Relaxed structures: Fm-3m Au(111) on P-6m2 MoC(10-11)

6 cells of Au(111) on 4 of MoC(10-11), with [10-1] along [1-210]; the film is strained by +0.1% and +0.1% in the plane and −0.1% along its normal. The learned potential PET-MAD placed the film on the substrate, for up to three pairs of terminations. DFT then relaxed up to 6 Å on each side of the interface, with the rest of the substrate held and the rest of the film rigid, and the same atoms of each slab alone.

The interface (30 Au, 28 C and 28 Mo atoms), relaxed in r2SCAN+rVV10:
86
Lattice="2.9088 0 0 0 15.1242 0 0 0 38.4" pbc="T T F"
C 2.907 2.817 7.586
C 1.453 6.598 7.586
C 2.907 10.379 7.586
C 1.453 14.16 7.586
Mo 1.456 1.29 7.83
Mo 0.002 5.071 7.83
Mo 1.456 8.852 7.83
Mo 0.002 12.633 7.83
C 2.907 0.755 9.397
C 1.453 4.536 9.397
C 2.907 8.317 9.397
C 1.453 12.098 9.397
Mo 2.907 2.921 9.673
Mo 1.453 6.702 9.673
Mo 2.907 10.483 9.673
Mo 1.453 14.264 9.673
C 1.452 2.423 11.256
C 2.906 6.204 11.256
C 1.452 9.985 11.256
C 2.906 13.766 11.256
Mo 2.908 0.831 11.564
Mo 1.454 4.612 11.564
Mo 2.908 8.393 11.564
Mo 1.454 12.174 11.564
C 1.454 0.357 13.121
C 0 4.138 13.121
C 1.454 7.919 13.121
C 0 11.7 13.121
Mo 1.454 2.527 13.434
Mo 0 6.308 13.434
Mo 1.454 10.089 13.434
Mo 0 13.87 13.434
C 0 2.026 14.989
C 1.454 5.806 15.008
C 0.001 9.588 14.989
C 1.455 13.369 15.009
Mo 1.454 0.41 15.3
Mo 0 4.209 15.307
Mo 1.455 7.972 15.299
Mo 0.001 11.771 15.307
C 1.454 3.724 16.895
C 0.002 7.481 16.888
C 1.456 11.286 16.894
C 2.907 15.044 16.889
Mo 2.906 2.084 17.152
Mo 1.457 5.871 17.221
Mo 0.003 9.646 17.151
Mo 1.453 13.433 17.221
C 1.451 1.58 18.602
C 1.459 9.142 18.601
C 0 5.363 18.737
C 0.001 12.925 18.736
Mo 2.902 0.049 19.025
Mo 1.452 3.711 19.025
Mo 0.008 7.611 19.024
Mo 1.458 11.273 19.023
Au 2.903 5.287 21.028
Au 0.008 12.847 21.027
Au 2.884 2.529 21.176
Au 0.025 10.095 21.175
Au 1.421 0.101 21.424
Au 1.49 7.671 21.42
Au 2.094 4.016 23.513
Au 0.877 11.575 23.506
Au 0.746 1.518 23.722
Au 0.548 6.474 23.701
Au 2.222 9.073 23.721
Au 2.422 14.039 23.698
Au 2.212 0.611 26.022
Au 0.758 3.131 26.022
Au 2.212 5.652 26.022
Au 0.758 8.173 26.022
Au 2.212 10.693 26.022
Au 0.758 13.214 26.022
Au 2.214 2.293 28.389
Au 0.759 4.814 28.389
Au 2.214 7.334 28.389
Au 0.759 9.855 28.389
Au 2.214 12.376 28.389
Au 0.759 14.896 28.389
Au 0.762 1.449 30.814
Au 2.216 3.97 30.814
Au 0.762 6.49 30.814
Au 2.216 9.011 30.814
Au 0.762 11.532 30.814
Au 2.216 14.052 30.814

The slab of P-6m2 MoC(10-11) alone (28 C and 28 Mo atoms), relaxed in r2SCAN+rVV10:
56
Lattice="2.9088 0 0 0 15.1242 0 0 0 25.6" pbc="T T F"
C 2.907 2.817 7.126
C 1.453 6.598 7.126
C 2.907 10.379 7.126
C 1.453 14.16 7.126
Mo 1.456 1.29 7.369
Mo 0.002 5.071 7.369
Mo 1.456 8.852 7.369
Mo 0.002 12.633 7.369
C 2.907 0.755 8.937
C 1.453 4.536 8.937
C 2.907 8.317 8.937
C 1.453 12.098 8.937
Mo 2.907 2.921 9.213
Mo 1.453 6.702 9.213
Mo 2.907 10.483 9.213
Mo 1.453 14.264 9.213
C 1.452 2.423 10.796
C 2.906 6.204 10.796
C 1.452 9.985 10.796
C 2.906 13.766 10.796
Mo 2.908 0.831 11.104
Mo 1.454 4.612 11.104
Mo 2.908 8.393 11.104
Mo 1.454 12.174 11.104
C 1.454 0.357 12.661
C 0 4.138 12.661
C 1.454 7.919 12.661
C 0 11.7 12.661
Mo 1.454 2.527 12.974
Mo 0 6.308 12.974
Mo 1.454 10.089 12.974
Mo 0 13.87 12.974
C 0 2.024 14.538
C 1.455 5.805 14.538
C 0 9.586 14.538
C 1.455 13.367 14.538
Mo 1.455 0.42 14.846
Mo 0 4.201 14.846
Mo 1.455 7.982 14.846
Mo 0 11.763 14.846
C 1.455 3.7 16.435
C 0 7.481 16.435
C 1.455 11.262 16.435
C 0 15.043 16.435
Mo 0 2.079 16.718
Mo 1.455 5.861 16.718
Mo 0 9.642 16.718
Mo 1.455 13.423 16.718
C 1.454 1.561 18.281
C 0 5.342 18.281
C 1.454 9.123 18.282
C 0 12.904 18.281
Mo 1.454 3.771 18.509
Mo 0 7.552 18.509
Mo 1.454 11.333 18.51
Mo 0 15.114 18.509

The strained slab of Fm-3m Au(111) alone (30 Au atoms), relaxed in r2SCAN+rVV10:
30
Lattice="2.9088 0 0 0 15.1242 0 0 0 23.04" pbc="T T F"
Au 2.223 2.282 6.795
Au 0.769 4.803 6.795
Au 2.224 7.323 6.795
Au 0.769 9.844 6.795
Au 2.223 12.364 6.795
Au 0.769 14.886 6.795
Au 0.769 1.441 9.178
Au 2.223 3.962 9.177
Au 0.768 6.482 9.177
Au 2.222 9.002 9.177
Au 0.768 11.523 9.178
Au 2.223 14.044 9.178
Au 2.223 0.614 11.529
Au 0.768 3.135 11.529
Au 2.223 5.655 11.529
Au 0.768 8.176 11.529
Au 2.223 10.697 11.529
Au 0.768 13.217 11.529
Au 2.224 2.296 13.896
Au 0.77 4.817 13.896
Au 2.224 7.338 13.896
Au 0.77 9.858 13.896
Au 2.224 12.379 13.896
Au 0.77 14.9 13.896
Au 0.772 1.452 16.321
Au 2.226 3.973 16.321
Au 0.772 6.494 16.321
Au 2.226 9.014 16.321
Au 0.772 11.535 16.321
Au 2.226 14.056 16.321
